Relaxed structures: Fm-3m Pt(111) on P63/mmc C(0001)

7 cells of Pt(111) on 9 of C(0001), with [3-1-2] along [11-20]; the film is strained by +0.1% and +0.1% in the plane and +0.1% along its normal. The learned potential PET-MAD placed the film on the substrate, for up to three pairs of terminations. DFT then relaxed up to 6 Å on each side of the interface, with the rest of the substrate held and the rest of the film rigid, and the same atoms of each slab alone.

The interface (C72Pt42), relaxed in r2SCAN+rVV10:
114
Lattice="7.368 0 0 -3.684 6.3809 0 0 0 38.4" pbc="T T F"
C -0.019 1.413 6.708
C 2.437 1.413 6.708
C 4.893 1.413 6.708
C 1.209 2.122 6.708
C 3.665 2.122 6.708
C 6.121 2.122 6.708
C -1.247 3.541 6.708
C 1.209 3.541 6.708
C 3.665 3.541 6.708
C -0.019 4.249 6.708
C 2.437 4.249 6.708
C 4.893 4.249 6.708
C -2.475 5.668 6.708
C -0.019 5.668 6.708
C 2.437 5.668 6.708
C -1.247 6.376 6.708
C 1.209 6.376 6.708
C 3.665 6.376 6.708
C 1.222 0.707 10.211
C 3.678 0.707 10.211
C 6.134 0.707 10.211
C 1.222 2.125 10.211
C 3.678 2.125 10.211
C 6.134 2.125 10.211
C -0.006 2.834 10.211
C 2.45 2.834 10.211
C 4.906 2.834 10.211
C -0.006 4.252 10.211
C 2.45 4.252 10.211
C 4.906 4.252 10.211
C -1.234 4.961 10.211
C 1.222 4.961 10.211
C 3.678 4.961 10.211
C -1.234 6.379 10.211
C 1.222 6.379 10.211
C 3.678 6.379 10.211
C 0.028 1.406 13.643
C 2.484 1.406 13.643
C 4.94 1.406 13.643
C -1.2 2.115 13.643
C 1.256 2.115 13.643
C 3.712 2.115 13.643
C -1.2 3.533 13.643
C 1.256 3.533 13.643
C 3.712 3.533 13.643
C -2.428 4.242 13.643
C 0.028 4.242 13.643
C 2.484 4.242 13.643
C -2.428 5.66 13.643
C 0.028 5.66 13.643
C 2.484 5.66 13.643
C -3.656 6.369 13.643
C -1.2 6.369 13.643
C 1.256 6.369 13.643
C 1.27 0.688 17.036
C 3.727 0.688 17.047
C 6.183 0.688 17.036
C -1.185 2.106 17.042
C 1.27 2.106 17.042
C 3.726 2.107 17.041
C 0.042 2.815 17.041
C 2.499 2.816 17.041
C 4.954 2.816 17.041
C -2.413 4.234 17.034
C 0.043 4.233 17.045
C 2.499 4.234 17.034
C -1.186 4.943 17.038
C 1.271 4.942 17.038
C 3.727 4.942 17.027
C -3.641 6.36 17.029
C -1.186 6.36 17.038
C 1.272 6.36 17.039
Pt 3.904 0.639 20.371
Pt -0.833 1.55 20.374
Pt 1.8 2.462 20.372
Pt 4.432 3.374 20.376
Pt -0.305 4.285 20.371
Pt 2.326 5.196 20.379
Pt -2.411 6.109 20.379
Pt 7.071 0.037 22.667
Pt 2.336 0.95 22.666
Pt 4.966 1.859 22.665
Pt 0.23 2.771 22.663
Pt 2.862 3.682 22.666
Pt -1.874 4.595 22.666
Pt 0.755 5.506 22.665
Pt 5.49 0.341 24.91
Pt 0.754 1.254 24.91
Pt 3.386 2.165 24.91
Pt -1.351 3.076 24.909
Pt 1.28 3.988 24.909
Pt 3.912 4.899 24.91
Pt -0.825 5.811 24.91
Pt 3.915 0.643 27.147
Pt -0.822 1.555 27.147
Pt 1.81 2.467 27.147
Pt 4.441 3.378 27.147
Pt -0.296 4.29 27.147
Pt 2.336 5.201 27.147
Pt -2.401 6.113 27.147
Pt 7.073 0.036 29.396
Pt 2.337 0.947 29.396
Pt 4.968 1.859 29.396
Pt 0.231 2.77 29.396
Pt 2.863 3.682 29.396
Pt -1.874 4.593 29.396
Pt 0.758 5.505 29.396
Pt 5.491 0.34 31.685
Pt 0.754 1.251 31.685
Pt 3.386 2.163 31.685
Pt -1.351 3.075 31.685
Pt 1.281 3.986 31.685
Pt 3.912 4.898 31.685
Pt -0.824 5.809 31.685

The strained slab of Fm-3m Pt(111) alone (Pt42), relaxed in r2SCAN+rVV10:
42
Lattice="7.368 0 0 -3.684 6.3809 0 0 0 25.6" pbc="T T F"
Pt 3.917 0.64 7.139
Pt -0.82 1.552 7.139
Pt 1.811 2.463 7.139
Pt 4.443 3.375 7.139
Pt -0.294 4.286 7.139
Pt 2.338 5.198 7.139
Pt -2.399 6.109 7.139
Pt 7.076 0.029 9.427
Pt 2.339 0.941 9.427
Pt 4.971 1.853 9.427
Pt 0.234 2.764 9.427
Pt 2.865 3.676 9.427
Pt -1.871 4.587 9.427
Pt 0.76 5.499 9.427
Pt 5.497 0.333 11.676
Pt 0.761 1.245 11.676
Pt 3.392 2.156 11.676
Pt -1.344 3.068 11.676
Pt 1.287 3.98 11.676
Pt 3.919 4.891 11.676
Pt -0.818 5.803 11.676
Pt 3.921 0.638 13.924
Pt -0.815 1.549 13.924
Pt 1.816 2.461 13.924
Pt 4.448 3.372 13.924
Pt -0.289 4.284 13.924
Pt 2.343 5.196 13.924
Pt -2.394 6.107 13.924
Pt 7.08 0.03 16.173
Pt 2.343 0.942 16.173
Pt 4.975 1.853 16.173
Pt 0.238 2.765 16.173
Pt 2.869 3.676 16.173
Pt -1.867 4.588 16.173
Pt 0.764 5.499 16.173
Pt 5.498 0.334 18.461
Pt 0.761 1.246 18.461
Pt 3.393 2.157 18.461
Pt -1.344 3.069 18.461
Pt 1.288 3.98 18.461
Pt 3.919 4.892 18.461
Pt -0.818 5.803 18.461
